Relaxed surfaces of CdGa4As4S (R3m)

Miller indices refer to the conventional cell with roughly a = 4.0 Å, c = 49.8 Å. A slab's termination, or an adsorbate's site, needn't be the most stable one. Unless it was free, the lattice is the bulk crystal's, which may come from another functional.

A (11-20) slab (24 As, 6 Cd, 24 Ga and 6 S atoms), relaxed in r2SCAN:
60
Lattice="6.9628 0 0 2.3209 16.5876 0 0 0 24.4299" pbc="T T F"
As 7.015 2.65 6.941
As 4.691 5.851 6.984
As 2.391 9.108 6.986
As 7.056 12.362 6.953
S 4.612 15.345 6.971
Cd 0.203 0.153 7.521
Ga 4.925 13.237 7.642
Ga 4.887 3.522 7.667
Ga 2.576 6.784 7.684
Ga 7.234 10.039 7.67
Cd 5.746 16.434 9.003
Ga 1.046 3.268 9.103
Ga 5.708 6.539 9.124
Ga 3.396 9.812 9.128
Ga 8.041 13.083 9.094
As 3.371 2.441 9.214
As 5.719 9.007 9.242
As 3.401 12.28 9.246
S 8.076 15.395 9.173
As 1.068 5.738 9.25
S 4.594 15.399 11.133
As 6.886 2.467 11.168
Ga 4.554 3.256 11.246
As 4.568 5.736 11.173
As 2.263 9.024 11.187
As 6.918 12.311 11.167
Ga 2.246 6.547 11.263
Ga 6.904 9.836 11.25
Ga 4.589 13.092 11.255
Cd 9.203 16.455 11.259
Ga 1.072 3.256 13.184
Ga 5.728 6.547 13.167
As 5.744 9.024 13.243
Ga 3.422 9.836 13.18
Ga 8.07 13.092 13.175
Cd 5.722 16.455 13.171
As 3.405 2.467 13.261
As 1.086 5.736 13.257
As 3.436 12.311 13.263
S 8.076 15.399 13.297
As 6.852 2.441 15.216
As 4.549 5.738 15.18
As 2.237 9.007 15.188
As 6.883 12.28 15.184
Ga 4.527 3.268 15.327
Ga 2.227 6.539 15.306
Ga 6.877 9.812 15.302
Ga 4.56 13.083 15.336
S 4.595 15.395 15.257
Cd 9.227 16.434 15.427
Ga 6.057 6.784 16.746
Ga 1.406 3.522 16.763
Ga 3.753 10.039 16.76
Ga 8.407 13.237 16.788
Cd 3.685 0.153 16.909
As 1.21 5.851 17.446
As 5.873 9.108 17.444
As 3.533 2.65 17.489
As 3.575 12.362 17.477
S 8.094 15.345 17.459

A (0 1 -1 20) slab (24 As, 6 Cd, 24 Ga and 6 S atoms), relaxed in r2SCAN with the first 20 atoms held:
60
Lattice="4.02 0 0 0 28.5275 0 0 0 24.7974" pbc="T T F"
S 0 12.952 11.239
Ga 2.01 3.11 11.438
As 0 7.377 11.421
Ga 2.01 8.779 11.388
As 0 1.698 11.458
Cd 2.01 14.53 11.451
As 0 18.869 11.535
Ga 2.01 20.282 11.515
As 0 24.548 11.497
Ga 2.01 25.959 11.476
S 2.01 10.12 13.263
As 2.01 4.544 13.445
Ga 0 5.947 13.412
Ga 0 0.278 13.462
Cd 0 11.698 13.475
Ga 0 17.449 13.539
As 2.01 21.716 13.522
Ga 0 23.127 13.5
As 2.01 27.393 13.482
As 2.01 16.037 13.559
S 0 18.629 6.981
As 0 1.531 7.237
As 0 7.195 7.198
As 0 12.932 7.198
As 0 24.353 7.292
Cd 2.01 19.925 7.638
Ga 2.01 2.705 7.889
Ga 2.01 8.381 7.854
Ga 2.01 14.102 7.886
Ga 2.01 25.526 7.924
S 2.01 15.873 9.247
Cd 0 17.561 9.246
Ga 0 11.659 9.299
Ga 0 0.288 9.39
Ga 0 5.98 9.354
As 2.01 10.238 9.41
As 2.01 4.566 9.45
As 2.01 21.71 9.513
Ga 0 23.109 9.459
As 2.01 27.406 9.473
S 0 7.327 15.286
As 0 1.707 15.468
Ga 2.01 3.084 15.464
As 0 18.928 15.53
As 0 24.6 15.496
Cd 2.01 8.982 15.593
As 0 13.252 15.554
Ga 2.01 14.681 15.631
Ga 2.01 20.349 15.595
Ga 2.01 26.008 15.556
Cd 0 5.524 16.957
Ga 0 11.412 17.11
Ga 0 17.094 17.107
Ga 0 22.766 17.084
Ga 0 28.407 17.073
S 2.01 4.212 17.506
As 2.01 21.595 17.749
As 2.01 27.245 17.724
As 2.01 10.258 17.847
As 2.01 15.914 17.78

A (11-23) slab (24 As, 6 Cd, 24 Ga and 6 S atoms), relaxed in r2SCAN with the first 24 atoms held:
60
Lattice="6.9628 0 0 -1.1605 16.709 0 0 0 26.0556" pbc="T T F"
As 3.481 1.779 10.787
Ga 1.16 2.579 10.884
As 1.16 5.028 11.181
Ga 5.802 5.825 11.277
As 5.802 8.273 11.574
Ga 3.481 9.072 11.671
As 3.481 11.521 11.968
Ga 1.16 12.304 12.062
S 1.16 14.592 12.34
Cd 5.802 15.675 12.471
As 0 1.538 12.783
Ga 4.642 2.337 12.879
As 4.642 4.786 13.176
Ga 2.321 5.583 13.273
As 2.321 8.031 13.569
Ga 0 8.83 13.666
As 0 11.279 13.963
Ga 4.642 12.062 14.058
S 4.642 14.35 14.335
Cd 2.321 15.433 14.466
As 3.481 1.296 14.778
Ga 1.16 2.096 14.875
As 1.16 4.544 15.172
Ga 5.802 5.341 15.268
As 1.227 5.357 7.057
As 5.933 8.884 7.411
Ga 6.274 6.49 7.747
As 3.632 12.078 7.778
Ga 3.804 9.677 8.202
S 1.21 15.059 8.178
Ga 1.512 12.881 8.55
As 0.254 2.209 8.596
Cd -0.902 16.353 8.864
Ga 2.21 5.975 9.12
As 4.614 5.311 9.163
Ga 5.078 2.939 9.344
As 2.296 8.44 9.619
Ga -0.01 9.289 9.605
As -0.032 11.734 10.007
Ga 4.6 12.536 9.99
S 4.634 14.825 10.344
Cd 2.315 15.905 10.331
As 5.77 7.79 15.549
Ga 3.434 8.566 15.701
As 3.445 11.036 15.946
Ga 1.106 11.793 16.116
S 1.173 14.122 16.389
Cd 5.766 15.056 16.521
As 6.776 0.995 16.675
Ga 4.47 2.109 16.888
Ga 2.655 5.429 16.861
Ga 0.32 8.619 17.223
As 4.801 4.466 17.383
Ga 4.981 11.762 17.639
As 2.455 7.659 17.785
Cd 2.665 15.186 18.132
Ga 1.577 1.078 18.182
As 0.161 10.85 18.197
S 4.739 13.82 18.54
As 3.699 0.932 19.03

A (11-26) slab (24 As, 6 Cd, 24 Ga and 6 S atoms), relaxed in r2SCAN with the first 22 atoms held:
60
Lattice="6.9628 0 0 2.3209 17.0678 0 0 0 25.9149" pbc="T T F"
As 6.963 10.095 10.911
Ga 4.642 10.862 11.097
As 1.16 3.265 11.324
Ga 5.802 4.045 11.513
S 4.642 13.102 11.64
Cd 2.321 14.162 11.897
As 5.802 6.442 12.094
Ga 3.481 7.224 12.284
As 2.321 16.68 12.507
Ga 4.642 0.395 12.697
As 3.481 9.622 12.865
Ga 8.123 10.388 13.05
As 4.642 2.792 13.277
Ga 2.321 3.572 13.467
S 8.123 12.628 13.593
Cd 5.802 13.688 13.85
As 2.321 5.969 14.047
Ga 6.963 6.751 14.237
As 5.802 16.206 14.46
Ga 3.481 16.989 14.65
As 6.963 9.148 14.818
Ga 4.642 9.915 15.004
As 1.165 3.969 7.329
S 4.877 13.961 7.567
As 5.975 7.498 7.988
Ga 5.479 11.814 8
Ga 6.213 5.072 8.114
Cd 2.781 15.242 8.335
As 0.24 0.775 8.364
Ga 3.837 8.148 8.832
As 3.443 10.572 8.845
Ga 7.898 11.386 9.03
Ga 5.045 1.336 9.233
As 4.589 3.731 9.361
Ga 2.206 4.46 9.435
S 8.223 13.614 9.628
Cd 5.876 14.619 9.832
As 2.284 6.862 10.144
Ga 6.918 7.704 10.275
As 3.462 0.047 10.548
Ga 1.121 0.902 10.682
As 1.116 2.31 15.256
Ga 5.729 3.039 15.476
S 4.669 12.187 15.599
As 5.707 5.444 15.903
Cd 2.258 12.975 15.885
Ga 3.449 6.399 16.226
As 9.048 15.655 16.251
Ga 6.758 16.774 16.678
Ga 2.577 3.114 17.03
As 3.709 8.726 16.96
Ga 8.036 9.426 17.077
As 4.703 2.002 17.456
Cd 6.137 12.994 17.526
Ga 7.142 6.266 17.651
Ga 3.873 15.567 17.716
S 8.207 11.658 17.766
As 2.339 5.247 18.151
As 6.229 8.366 18.425
As 5.942 15.365 18.647
